Relaxed point defects in CdBe4Te5 (I-4)

Each is one defect in a periodic cell, named by the atoms that it adds and removes. Nearby atoms may have rearranged, and its site needn't be the most stable one. Unless it was free, the lattice is the bulk crystal's, which may come from another functional.

Cd in place of one Te atom (Be20Cd6Te24, charge +1, atomic moments summing to 0.4 μB), loosely relaxed in r2SCAN+rVV10:
50
Lattice="0 9.156 -5.8299 9.156 0 -5.8299 -4.578 -4.578 -8.7449" pbc="T T T"
Be 1.772 3.685 -17.488
Te 2.58 5.591 -16.174
Te 4.515 0.069 -16.128
Te 1.023 2.018 -15.86
Cd 4.605 -4.409 -14.602
Be 2.809 0.961 -14.573
Be -0.884 2.823 -14.564
Cd 4.609 4.594 -14.535
Te 2.008 -1.007 -13.342
Te -1.978 1.028 -13.306
Te 0.021 4.573 -13.071
Te 3.56 2.6 -12.925
Te 5.602 6.593 -12.905
Cd 0.004 0.017 -11.656
Be -3.659 1.821 -11.712
Be 5.48 1.779 -11.697
Be 1.798 3.677 -11.603
Be 7.415 5.538 -11.642
Be 3.674 7.392 -11.642
Be 3.336 -1.624 -11.486
Be -1.646 5.365 -11.458
Te 6.571 3.582 -10.422
Te -2.568 3.498 -10.305
Te 2.597 5.619 -10.343
Te 4.618 -0.028 -10.221
Te -1.021 -1.99 -10.012
Te 1.035 1.981 -10.002
Te -0.993 7.162 -9.972
Te 8.188 7.294 -10.048
Be -2.869 -0.815 -8.971
Be 8.227 2.833 -8.808
Be 0.893 -2.797 -8.695
Be 6.372 -0.927 -8.698
Be 2.807 0.901 -8.709
Be -0.886 2.752 -8.705
Cd 4.605 4.577 -8.739
Be 0.936 6.359 -8.696
Te 2.008 -1.019 -7.451
Te -2.032 0.916 -7.464
Te 7.151 1.07 -7.486
Te 2.013 8.182 -7.426
Te 0.007 4.573 -7.267
Te 3.569 2.594 -7.111
Cd -3.235 -2.505 -7.044
Cd 0.01 -0.009 -5.807
Be 5.468 1.764 -5.847
Be 1.777 3.668 -5.813
Te 4.582 0.018 -4.365
Te 1.017 2.004 -4.19
Be 2.81 0.919 -2.907

Cd in place of one Te atom (Be20Cd6Te24, charge -1, atomic moments summing to 0.5 μB), loosely relaxed in r2SCAN+rVV10:
50
Lattice="0 9.156 -5.8299 9.156 0 -5.8299 -4.578 -4.578 -8.7449" pbc="T T T"
Be 1.858 3.659 -17.551
Te 4.512 0.052 -16.186
Te 2.537 5.586 -16.175
Te 1.04 2.005 -15.902
Be 2.807 0.898 -14.613
Be -0.888 2.812 -14.602
Cd 4.575 4.566 -14.592
Te 2.024 -1.039 -13.341
Te -1.996 1.025 -13.323
Te 0.011 4.54 -13.072
Te 3.555 2.556 -12.949
Te 5.584 6.555 -12.941
Cd 5.672 -2.561 -12.389
Be -3.729 1.853 -11.774
Cd 0.022 -0.017 -11.714
Be 5.46 1.713 -11.695
Be 3.664 7.361 -11.674
Be 1.783 3.638 -11.629
Be 7.44 5.6 -11.629
Be 3.536 -1.725 -11.548
Be -1.657 5.367 -11.467
Te 6.564 3.581 -10.481
Te 2.585 5.584 -10.359
Te -2.564 3.46 -10.306
Te 4.545 0.003 -10.154
Te 8.273 7.456 -10.214
Te -0.984 -2.014 -10.092
Te 1.002 1.95 -9.998
Te -0.967 7.113 -9.924
Cd -4.138 -3.514 -9.029
Be -3.022 -1.217 -8.975
Be 8.166 2.806 -8.835
Cd 4.608 4.546 -8.755
Be 0.869 -2.848 -8.72
Be 6.348 -0.936 -8.722
Be 2.789 0.909 -8.685
Be -0.956 2.628 -8.69
Be 0.944 6.327 -8.669
Te 1.97 -1.038 -7.452
Te -2.125 0.721 -7.479
Te 7.136 1.014 -7.509
Te 1.982 8.15 -7.416
Te -0.019 4.507 -7.271
Te 3.552 2.592 -7.084
Be 5.494 1.75 -5.862
Cd -0.054 -0.069 -5.808
Be 1.755 3.65 -5.797
Te 4.597 -0.026 -4.402
Te 0.996 1.949 -4.204
Be 2.837 0.84 -2.93

Cd in place of one Te atom (Be20Cd6Te24, charge -3, atomic moments summing to 0.4 μB), loosely relaxed in r2SCAN+rVV10:
50
Lattice="0 9.156 -5.8299 9.156 0 -5.8299 -4.578 -4.578 -8.7449" pbc="T T T"
Be 1.848 3.678 -17.536
Te 2.531 5.628 -16.211
Te 4.541 0.013 -16.115
Te 1.04 2.006 -15.893
Cd 4.575 4.571 -14.672
Be 2.809 0.876 -14.61
Be -0.891 2.799 -14.598
Te 1.944 -1.012 -13.337
Te -2.019 1.028 -13.292
Te 0.055 4.506 -13.08
Te 3.603 2.552 -12.975
Te 5.583 6.548 -12.963
Cd 5.715 -2.482 -12.423
Be 3.621 -1.738 -11.717
Cd -0.032 -0.059 -11.667
Be 5.514 1.715 -11.707
Be -3.747 1.842 -11.721
Be 1.819 3.606 -11.666
Be 3.664 7.36 -11.69
Be -1.686 5.407 -11.613
Be 7.432 5.592 -11.617
Te 6.573 3.582 -10.452
Te 2.597 5.565 -10.387
Te -2.527 3.49 -10.34
Te 4.52 0.005 -10.199
Te 8.242 7.418 -10.183
Te -1.03 -2.022 -10.027
Te 1.006 1.957 -10.017
Te -0.961 7.088 -9.94
Cd -4.185 -3.613 -8.886
Be -3.078 -1.315 -8.756
Be 6.322 -0.931 -8.775
Be 8.17 2.798 -8.78
Be 0.866 -2.877 -8.745
Be 2.804 0.923 -8.708
Be -0.932 2.715 -8.678
Cd 4.605 4.554 -8.749
Be 0.967 6.338 -8.683
Te 1.969 -1.039 -7.463
Te -2.043 0.853 -7.506
Te 7.097 0.991 -7.516
Te 2.001 8.117 -7.425
Te 0.008 4.555 -7.263
Te 3.528 2.61 -7.079
Be 5.477 1.765 -5.876
Cd -0.08 -0.079 -5.812
Be 1.744 3.656 -5.768
Te 4.589 -0.019 -4.405
Te 0.988 1.943 -4.172
Be 2.838 0.85 -2.89

Be in place of one Te atom (Be21Cd5Te24, charge +2), loosely relaxed in r2SCAN+rVV10:
50
Lattice="0 9.156 -5.8299 9.156 0 -5.8299 -4.578 -4.578 -8.7449" pbc="T T T"
Be 1.86 3.674 -17.532
Te 2.593 5.587 -16.172
Te 4.536 0.059 -16.126
Te 1.066 2.014 -15.909
Be 3.957 -1.889 -14.665
Be 2.814 1.014 -14.574
Be -0.862 2.782 -14.641
Cd 4.609 4.611 -14.511
Te -1.92 0.978 -13.358
Te 2.046 -1.016 -13.32
Te 0.051 4.519 -13.115
Te 3.591 2.589 -12.903
Te 5.641 6.575 -12.88
Be -3.566 1.886 -11.831
Be 5.532 1.755 -11.698
Be 1.826 3.654 -11.587
Be 7.488 5.56 -11.631
Be 3.694 7.37 -11.634
Cd -0.14 0.028 -11.496
Be 3.337 -1.582 -11.377
Be -1.359 5.207 -11.338
Te 6.6 3.591 -10.439
Te -2.566 3.482 -10.301
Te 2.614 5.599 -10.331
Te 4.669 -0.003 -10.169
Te 8.317 7.397 -10.131
Te -1.032 -2.084 -9.99
Te 1.074 1.959 -9.971
Te -0.987 7.139 -10.018
Be -2.968 -1.187 -8.801
Be 8.205 2.796 -8.832
Be 0.92 -2.805 -8.687
Be 6.385 -1.023 -8.707
Be 2.852 0.868 -8.682
Be -0.9 2.647 -8.671
Cd 4.624 4.538 -8.747
Be 0.931 6.315 -8.693
Cd -4.038 -3.971 -8.428
Te -2.081 0.779 -7.483
Te 2.026 -1.038 -7.432
Te 7.245 1.029 -7.404
Te 1.961 8.153 -7.395
Te 0.009 4.515 -7.273
Te 3.582 2.573 -7.098
Be 5.452 1.708 -5.857
Cd 0.014 -0.001 -5.839
Be 1.772 3.609 -5.818
Te 4.611 -0.016 -4.355
Te 1.026 1.963 -4.171
Be 2.82 0.836 -2.904

Be in place of one Te atom (Be21Cd5Te24, charge +4), loosely relaxed in r2SCAN+rVV10:
50
Lattice="0 9.156 -5.8299 9.156 0 -5.8299 -4.578 -4.578 -8.7449" pbc="T T T"
Be 1.779 3.583 -17.525
Te 2.542 5.496 -16.193
Te 4.587 -0.039 -16.113
Te 1.051 1.938 -15.879
Cd 4.779 4.78 -14.785
Be 2.883 0.965 -14.674
Be -0.857 2.717 -14.59
Te 2.052 -1.072 -13.36
Te -1.953 0.945 -13.35
Te 0.061 4.49 -13.145
Te 3.645 2.696 -13.014
Te 5.647 6.523 -12.887
Be 3.407 0.516 -12.217
Be -3.612 1.699 -11.758
Be 5.594 1.795 -11.748
Be 7.465 5.413 -11.657
Be 3.685 7.326 -11.672
Cd -0.057 -0.041 -11.622
Be 1.796 3.648 -11.613
Be 3.241 -1.691 -11.39
Be -1.337 5.164 -11.374
Te -2.531 3.415 -10.392
Te 6.62 3.507 -10.41
Te 2.645 5.546 -10.386
Te 4.618 -0.055 -10.213
Te -0.953 7.096 -10.069
Te -1.001 -2.11 -9.995
Te 1.055 1.943 -10.035
Te 8.183 7.12 -10.009
Be -2.595 -0.614 -9.129
Be 8.297 2.746 -8.836
Cd 4.631 4.51 -8.77
Be 0.992 6.274 -8.757
Be 0.927 -2.839 -8.685
Be 2.776 0.886 -8.691
Be -0.853 2.751 -8.714
Be 6.539 -1.078 -8.644
Te 2.056 -1.076 -7.483
Te -1.929 0.92 -7.463
Te 7.187 0.992 -7.53
Te 2.109 8.075 -7.507
Te 0.059 4.526 -7.297
Te 3.588 2.545 -7.128
Cd -0.081 8.787 -6.094
Be 5.391 1.486 -6.007
Cd 0.099 -0.054 -5.835
Be 1.795 3.592 -5.832
Te 4.603 -0.071 -4.38
Te 1.059 1.941 -4.206
Be 2.826 0.863 -2.949

Be in place of one Te atom (Be21Cd5Te24, charge -2), loosely relaxed in r2SCAN+rVV10:
50
Lattice="0 9.156 -5.8299 9.156 0 -5.8299 -4.578 -4.578 -8.7449" pbc="T T T"
Be 1.805 3.678 -17.443
Te 2.678 5.575 -16.169
Te 4.607 -0.016 -15.99
Te 1.035 1.959 -15.842
Be -0.914 2.769 -14.59
Be 2.786 0.822 -14.517
Cd 4.589 4.484 -14.394
Te 1.947 -1.133 -13.332
Te -1.992 0.992 -13.265
Te 0.034 4.514 -13.114
Te 5.542 -2.618 -12.931
Te 5.63 6.558 -12.939
Te 3.619 2.318 -12.743
Be 7.364 5.52 -11.656
Be 3.731 7.268 -11.671
Be 3.671 -1.585 -11.604
Cd 0.033 -0.051 -11.645
Be -3.664 1.771 -11.64
Be 1.792 3.559 -11.62
Be -1.745 5.466 -11.637
Be 5.754 1.559 -11.432
Be 4.048 0.386 -10.865
Te 6.67 3.603 -10.372
Te 2.614 5.509 -10.378
Te -2.588 3.53 -10.334
Te -0.986 -2.046 -9.993
Te 1.059 1.914 -9.976
Te -1.073 7.107 -10.01
Te 8.164 7.187 -10.022
Be 5.308 0.764 -9.436
Be 3.083 0.83 -8.866
Be 0.866 6.279 -8.848
Be 0.983 -2.856 -8.735
Be -2.772 -0.953 -8.676
Be -0.877 2.752 -8.734
Be 8.243 2.81 -8.699
Cd 4.609 4.489 -8.725
Te 6.979 1.003 -7.624
Te 2.107 -1.05 -7.501
Te 1.964 8.081 -7.492
Te -1.892 0.967 -7.435
Te 0.001 4.558 -7.275
Te 3.493 2.568 -7.064
Cd 9.078 0.024 -5.923
Be 5.429 1.739 -5.876
Cd 0.087 -0.176 -5.802
Be 1.734 3.637 -5.774
Te 4.587 -0.051 -4.361
Te 0.998 1.938 -4.159
Be 2.816 0.866 -2.891

Be in place of one Te atom (Be21Cd5Te24, charge -4), loosely relaxed in r2SCAN+rVV10:
50
Lattice="0 9.156 -5.8299 9.156 0 -5.8299 -4.578 -4.578 -8.7449" pbc="T T T"
Be 1.81 3.636 -17.527
Te 2.556 5.606 -16.279
Te 4.57 -0.022 -16.064
Te 0.989 1.983 -15.892
Cd 4.557 4.578 -14.683
Be 2.795 0.86 -14.624
Be -0.944 2.826 -14.625
Cd 4.988 -3.72 -13.916
Te 2.002 -1.048 -13.353
Te -2.008 1.012 -13.295
Te -0.005 4.553 -13.126
Te 3.579 2.565 -12.991
Te 5.578 6.55 -12.982
Be 5.874 -2.17 -12.581
Be 3.928 -1.953 -11.975
Be -2 5.557 -11.851
Cd 0.012 -0.099 -11.689
Be 5.502 1.723 -11.704
Be -3.754 1.779 -11.696
Be 1.774 3.651 -11.709
Be 3.656 7.373 -11.712
Be 7.391 5.525 -11.626
Te 6.568 3.545 -10.409
Te -2.577 3.552 -10.43
Te 2.567 5.596 -10.403
Te 4.557 -0.032 -10.266
Te 1.004 1.985 -10.063
Te 8.178 7.267 -10.139
Te -1.064 -1.994 -10.013
Te -1.016 7.09 -10.009
Be 0.872 -2.873 -8.811
Be 6.359 -0.873 -8.778
Be 2.835 0.923 -8.779
Be -0.931 2.822 -8.771
Cd 4.568 4.552 -8.77
Be 8.202 2.754 -8.726
Be 0.926 6.425 -8.695
Be -2.977 -1.161 -8.535
Te 1.968 -1.027 -7.509
Te -2.005 1.014 -7.539
Te 7.249 0.932 -7.42
Te 1.891 8.195 -7.365
Te 0.011 4.592 -7.293
Te 3.544 2.581 -7.103
Cd -0.107 -0.082 -5.857
Be 5.527 1.744 -5.91
Be 1.751 3.654 -5.798
Te 4.562 -0.013 -4.398
Te 0.985 1.943 -4.208
Be 2.79 0.865 -2.859

Be in place of one Te atom (Be21Cd5Te24, charge +1, atomic moments summing to 0.5 μB), loosely relaxed in r2SCAN+rVV10:
50
Lattice="0 9.156 -5.8299 9.156 0 -5.8299 -4.578 -4.578 -8.7449" pbc="T T T"
Be 1.867 3.627 -17.549
Te 4.511 0.064 -16.151
Te 2.594 5.558 -16.175
Te 1.035 1.994 -15.913
Be 4.073 -2.014 -14.735
Be -0.904 2.807 -14.677
Be 2.802 1.003 -14.584
Cd 4.644 4.579 -14.544
Te -1.931 0.976 -13.369
Te 2.112 -1.058 -13.338
Te 0.048 4.502 -13.11
Te 3.585 2.587 -12.913
Te 5.627 6.561 -12.886
Be -3.615 1.866 -11.837
Be 5.517 1.752 -11.696
Cd -0.085 0.019 -11.58
Be 1.815 3.663 -11.592
Be -1.724 5.293 -11.636
Be 7.481 5.563 -11.611
Be 3.681 7.363 -11.637
Be 3.355 -1.607 -11.36
Te 6.586 3.575 -10.429
Te -2.556 3.456 -10.337
Te 2.585 5.611 -10.319
Te 4.673 -0.011 -10.154
Te 8.307 7.403 -10.164
Te -1.047 7.075 -10.08
Te -1.021 -2.056 -10.019
Te 1.065 1.945 -9.994
Be -2.95 -1.092 -8.828
Be 8.18 2.76 -8.815
Cd 4.601 4.534 -8.753
Be 0.908 -2.839 -8.697
Be 6.429 -1.026 -8.702
Be 2.84 0.863 -8.686
Be -0.903 2.671 -8.704
Be 0.886 6.363 -8.69
Cd -3.453 -3.595 -7.794
Te -2.07 0.813 -7.486
Te 2.006 -1.05 -7.442
Te 7.318 0.979 -7.339
Te 0 4.519 -7.281
Te 1.85 8.22 -7.322
Te 3.593 2.556 -7.097
Be 5.477 1.674 -5.861
Cd -0.015 -0.041 -5.814
Be 1.768 3.603 -5.826
Te 4.595 -0.033 -4.341
Te 1.007 1.955 -4.18
Be 2.784 0.813 -2.879

Be in place of one Te atom (Be21Cd5Te24, charge +3, atomic moments summing to 0.4 μB), loosely relaxed in r2SCAN+rVV10:
50
Lattice="0 9.156 -5.8299 9.156 0 -5.8299 -4.578 -4.578 -8.7449" pbc="T T T"
Be 1.765 3.655 -17.513
Te 2.573 5.573 -16.22
Te 4.557 -0.013 -16.102
Te 1.027 1.983 -15.889
Be 2.784 0.915 -14.664
Be -0.878 2.733 -14.582
Cd 4.635 4.62 -14.618
Te 1.949 -1.021 -13.344
Te -1.959 0.954 -13.323
Te 0.088 4.486 -13.14
Be 4.508 -0.035 -13.016
Te 3.636 2.525 -12.975
Te 5.625 6.541 -12.918
Be -3.618 1.743 -11.74
Be 5.59 1.797 -11.664
Be 7.433 5.46 -11.662
Be 3.695 7.349 -11.667
Be 1.814 3.576 -11.613
Be 3.35 -1.655 -11.529
Cd -0.101 -0.069 -11.547
Be -1.335 5.188 -11.385
Te -2.572 3.475 -10.377
Te 6.607 3.555 -10.388
Te 2.64 5.533 -10.411
Te 4.636 -0.052 -10.254
Te -0.975 7.111 -10.06
Te 1.036 1.931 -10.009
Te 8.165 7.152 -9.998
Te -1.116 -2.082 -9.893
Be -2.852 -0.764 -8.809
Be 8.264 2.737 -8.81
Be 0.979 6.275 -8.779
Be 0.907 -2.816 -8.714
Be 6.404 -1.025 -8.74
Be 2.795 0.888 -8.71
Be -0.863 2.802 -8.744
Cd 4.601 4.531 -8.744
Te 2.052 -1.061 -7.485
Te 7.153 0.989 -7.523
Te 2.077 8.076 -7.505
Te -1.918 0.963 -7.434
Te 0.043 4.551 -7.289
Te 3.587 2.546 -7.118
Cd -0.105 8.822 -6.098
Be 5.476 1.662 -5.891
Cd 0.115 -0.065 -5.805
Be 1.79 3.608 -5.832
Te 4.59 -0.019 -4.378
Te 1.041 1.958 -4.195
Be 2.814 0.889 -2.905

Be in place of one Te atom (Be21Cd5Te24, charge -1, atomic moments summing to 0.5 μB), loosely relaxed in r2SCAN+rVV10:
50
Lattice="0 9.156 -5.8299 9.156 0 -5.8299 -4.578 -4.578 -8.7449" pbc="T T T"
Be 1.797 3.661 -17.451
Te 2.655 5.552 -16.136
Te 4.616 -0.01 -15.99
Te 1.04 1.965 -15.826
Be -0.919 2.772 -14.584
Be 2.803 0.829 -14.522
Cd 4.648 4.496 -14.404
Te 1.925 -1.103 -13.305
Te -2.004 0.978 -13.298
Te 0.022 4.513 -13.102
Te 5.555 -2.594 -12.913
Te 5.631 6.565 -12.926
Te 3.618 2.321 -12.726
Be 3.597 -1.745 -11.651
Be -3.663 1.761 -11.656
Be 7.37 5.518 -11.661
Be 3.729 7.262 -11.66
Cd -0.028 -0.033 -11.623
Be 1.776 3.571 -11.605
Be -1.738 5.467 -11.611
Be 5.819 1.616 -11.461
Be 4.085 0.463 -10.926
Te 6.668 3.608 -10.354
Te 2.599 5.519 -10.365
Te -2.576 3.513 -10.348
Te -1.001 -2.048 -9.98
Te 1.041 1.919 -9.976
Te -1.085 7.13 -10.008
Te 8.161 7.184 -10.021
Be 5.389 0.745 -9.451
Be 3.017 0.762 -8.9
Be 0.853 6.303 -8.835
Be 0.949 -2.857 -8.713
Be -2.774 -0.929 -8.676
Be -0.874 2.771 -8.732
Be 8.268 2.817 -8.699
Cd 4.594 4.51 -8.72
Te 7 1.017 -7.614
Te 2.097 -1.069 -7.496
Te 1.962 8.094 -7.478
Te -1.868 0.977 -7.443
Te 0.002 4.568 -7.284
Te 3.517 2.522 -7.112
Cd 9.095 0.019 -5.899
Be 5.434 1.719 -5.863
Cd 0.094 -0.17 -5.794
Be 1.733 3.614 -5.814
Te 4.584 -0.056 -4.351
Te 1.01 1.942 -4.17
Be 2.811 0.87 -2.888

Be in place of one Te atom (Be21Cd5Te24, charge -3, atomic moments summing to 0.5 μB), loosely relaxed in r2SCAN+rVV10:
50
Lattice="0 9.156 -5.8299 9.156 0 -5.8299 -4.578 -4.578 -8.7449" pbc="T T T"
Be 1.812 3.617 -17.522
Te 2.557 5.56 -16.235
Te 4.573 -0.005 -16.083
Te 0.988 1.98 -15.877
Be 2.797 0.86 -14.612
Be -0.948 2.849 -14.61
Cd 4.584 4.546 -14.648
Cd 4.67 -3.505 -14.095
Te 1.996 -1.052 -13.331
Te -2.007 1.022 -13.309
Te -0.006 4.575 -13.1
Te 3.568 2.557 -12.964
Te 5.581 6.55 -12.97
Be 5.869 -2.268 -12.641
Be 3.858 -2.074 -11.905
Cd 0.003 -0.052 -11.704
Be 5.504 1.697 -11.714
Be -3.738 1.809 -11.71
Be 1.771 3.667 -11.678
Be -1.898 5.63 -11.728
Be 3.66 7.371 -11.697
Be 7.408 5.55 -11.628
Te -2.55 3.569 -10.43
Te 6.574 3.55 -10.438
Te 2.575 5.61 -10.367
Te 4.583 -0.104 -10.288
Te 8.206 7.323 -10.152
Te -1.014 -1.999 -10.058
Te 1.014 1.971 -10.057
Te -0.973 7.132 -9.974
Be 0.882 -2.869 -8.79
Be 6.368 -0.907 -8.763
Be 2.836 0.872 -8.796
Be -0.935 2.776 -8.768
Be 8.207 2.792 -8.766
Cd 4.59 4.547 -8.766
Be 0.939 6.432 -8.655
Be -2.919 -1.245 -8.648
Te 1.975 -1.038 -7.502
Te -2.02 0.931 -7.54
Te 7.191 0.985 -7.464
Te 0.002 4.57 -7.287
Te 1.871 8.24 -7.326
Te 3.54 2.562 -7.132
Be 5.491 1.76 -5.893
Cd -0.069 -0.052 -5.85
Be 1.758 3.653 -5.813
Te 4.568 -0.02 -4.393
Te 1 1.96 -4.211
Be 2.795 0.856 -2.872

Te in place of one Cd atom (Be40Cd9Te51, charge +2), relaxed in r2SCAN+rVV10:
100
Lattice="9.156 9.156 -5.8299 13.734 -4.578 -2.915 0 -9.156 -11.6599" pbc="T T T"
Be 16.533 -3.659 -17.462
Be 12.873 -1.784 -17.452
Be 20.027 -5.445 -17.439
Te 15.733 -5.591 -16.221
Te 11.753 -3.559 -16.216
Te 20.89 -3.553 -16.194
Te 13.761 0.005 -16.03
Te 17.297 -1.995 -15.848
Te 8.074 -2.119 -15.746
Be 15.529 -10.013 -14.616
Be 11.962 -8.229 -14.567
Be 8.249 -6.346 -14.589
Be 17.393 -6.33 -14.59
Cd 13.75 -4.573 -14.568
Be 10.138 -2.821 -14.552
Be 19.205 -2.803 -14.57
Be 15.52 -0.917 -14.551
Be 12.02 0.874 -14.532
Te 11.14 -10.157 -13.303
Te 7.166 -8.127 -13.305
Te 16.325 -8.133 -13.297
Te 11.161 -1.014 -13.283
Te 20.311 -1.018 -13.309
Te 16.315 1.024 -13.309
Te 9.158 -4.575 -13.119
Te 18.313 -4.582 -13.116
Te 3.575 -6.562 -12.937
Te 12.723 -6.567 -12.941
Te 5.594 -2.586 -12.934
Te 14.758 -2.579 -12.931
Te 12.722 2.594 -12.942
Be 5.504 -7.376 -11.672
Be 14.641 -7.378 -11.675
Be 16.543 -3.668 -11.654
Be 12.84 -1.773 -11.656
Cd 18.305 -0.012 -11.679
Be 14.654 1.764 -11.673
Be 10.917 3.652 -11.651
Be 12.75 -10.904 -11.638
Cd 9.146 -9.149 -11.647
Be 10.943 -5.488 -11.647
Be 7.393 -3.657 -11.645
Cd 9.157 0.003 -11.642
Te 6.586 -5.589 -10.394
Te 15.733 -5.597 -10.395
Te 11.737 -3.554 -10.392
Te 15.728 3.561 -10.395
Te 13.738 -9.155 -10.203
Te 13.738 0.008 -10.204
Te 10.174 -7.154 -10.026
Te 8.141 -1.992 -10.015
Te 17.294 -1.992 -10.029
Te 10.175 1.995 -10.015
Te 19.32 1.981 -10.027
Te 1.082 -7.028 -9.916
Be 8.243 -6.359 -8.763
Cd 13.733 -4.576 -8.775
Be 10.071 -2.805 -8.763
Be 15.513 -0.894 -8.757
Be 8.235 2.796 -8.768
Be 17.388 2.806 -8.765
Be 10.03 6.295 -8.796
Be 11.942 -8.257 -8.747
Cd 4.593 -4.571 -8.747
Be 6.343 -0.913 -8.735
Be 11.973 0.921 -8.74
Cd 13.745 4.566 -8.75
Te 11.144 -1.01 -7.468
Te 7.154 1.02 -7.48
Te 16.311 1.029 -7.483
Te 9.161 -4.573 -7.292
Te 9.165 4.561 -7.295
Te 18.294 4.577 -7.286
Te 12.719 -6.577 -7.132
Te 5.594 -2.582 -7.099
Te 14.756 -2.578 -7.134
Te 12.721 2.588 -7.11
Te 14.753 6.572 -7.118
Be 10.906 -5.562 -5.86
Be 12.865 -1.714 -5.882
Be 5.484 1.784 -5.867
Be 14.65 1.791 -5.854
Be 7.364 5.438 -5.877
Be 7.38 -3.668 -5.821
Be 3.66 -1.766 -5.85
Cd 9.144 0.024 -5.833
Cd 18.304 0.012 -5.844
Be 10.937 3.661 -5.819
Te 9.154 9.153 -5.831
Te 11.619 -3.5 -4.664
Te 2.59 -3.565 -4.561
Te 6.571 3.558 -4.556
Te 4.583 0.008 -4.379
Te 13.739 0.019 -4.38
Te 8.136 -1.984 -4.198
Te 10.174 2 -4.191
Be 10.014 -2.781 -2.875
Be 6.348 -0.894 -2.898
Be 2.829 0.984 -2.946
Te 2.13 -1.075 -1.754

Te in place of one Be atom (Be39Cd10Te51, charge +2), relaxed in r2SCAN+rVV10:
100
Lattice="9.156 9.156 -5.8299 13.734 -4.578 -2.915 0 -9.156 -11.6599" pbc="T T T"
Be 20.078 -5.496 -17.487
Be 16.56 -3.674 -17.479
Be 12.814 -1.797 -17.529
Cd 9.139 0.015 -17.438
Te 15.744 -5.595 -16.224
Te 11.729 -3.558 -16.238
Te 20.886 -3.543 -16.235
Te 13.771 -0.052 -16.077
Te 13.737 -9.171 -16.025
Te 17.318 -2.008 -15.853
Te 8.141 -2.002 -15.838
Be 11.976 0.809 -14.652
Be 15.503 -10.071 -14.569
Be 11.951 -8.242 -14.598
Be 8.235 -6.347 -14.589
Be 17.408 -6.327 -14.595
Cd 4.582 -4.567 -14.563
Cd 13.751 -4.532 -14.626
Be 10.066 -2.818 -14.594
Be 19.225 -2.812 -14.58
Be 15.522 -0.946 -14.573
Te 11.114 -10.17 -13.351
Te 7.159 -8.142 -13.313
Te 16.301 -8.116 -13.331
Te 11.173 -1.034 -13.311
Te 20.355 -1.031 -13.317
Te 16.381 0.964 -13.312
Te 13.11 2.404 -13.177
Te 9.152 -4.577 -13.131
Te 18.316 -4.571 -13.114
Te 12.672 -6.516 -13.005
Te 3.562 -6.567 -12.925
Te 5.599 -2.569 -12.926
Te 14.755 -2.589 -12.937
Be 14.643 -7.24 -11.793
Be 12.759 -10.944 -11.749
Cd 9.141 -9.164 -11.668
Be 5.486 -7.396 -11.69
Be 10.904 -5.47 -11.658
Be 7.382 -3.679 -11.669
Be 16.547 -3.658 -11.652
Be 12.831 -1.791 -11.665
Cd 9.09 -0.13 -11.748
Te 10.895 3.577 -11.667
Cd 18.374 -0.032 -11.636
Be 14.794 1.668 -11.59
Te 13.425 -8.913 -10.476
Te 6.572 -5.604 -10.413
Te 15.721 -5.576 -10.386
Te 11.731 -3.56 -10.389
Te 15.762 3.54 -10.385
Te 13.756 -0.041 -10.176
Te 1.037 -7.138 -9.984
Te 10.11 -7.135 -10.032
Te 8.116 -2.035 -9.999
Te 17.3 -2.002 -10.013
Te 19.341 1.987 -10.011
Te 10.051 1.594 -9.719
Cd 4.621 -4.452 -8.845
Be 10.066 -2.825 -8.753
Be 11.85 -8.181 -8.706
Be 8.208 -6.334 -8.749
Cd 13.72 -4.558 -8.748
Be 6.337 -0.907 -8.739
Be 15.528 -0.928 -8.71
Be 8.174 2.804 -8.674
Be 17.419 2.787 -8.734
Cd 13.849 4.498 -8.66
Be 9.949 6.402 -8.671
Be 12.071 0.801 -8.613
Te 16.319 1.011 -7.464
Te 11.167 -1.088 -7.409
Te 7.128 0.998 -7.433
Te 9.149 -4.584 -7.288
Te 9.151 4.566 -7.276
Te 18.319 4.569 -7.29
Te 12.687 -6.549 -7.111
Te 5.59 -2.575 -7.093
Te 14.757 -2.598 -7.1
Te 12.725 2.557 -7.074
Te 14.77 6.573 -7.097
Be 3.694 -1.679 -5.879
Be 10.904 -5.491 -5.806
Be 7.384 -3.677 -5.825
Be 12.851 -1.814 -5.795
Cd 9.147 -0.014 -5.822
Be 5.476 1.793 -5.818
Be 14.666 1.754 -5.819
Be 10.923 3.661 -5.812
Be 7.379 5.49 -5.804
Te 11.737 -3.581 -4.543
Te 6.568 3.572 -4.548
Te 2.698 -3.296 -4.305
Te 4.582 0.025 -4.348
Te 8.127 -2.017 -4.199
Te 10.158 1.998 -4.202
Be 10.046 -2.828 -2.941
Be 6.357 -0.918 -2.907
Be 2.802 0.929 -2.895
Te 1.976 -0.985 -1.626
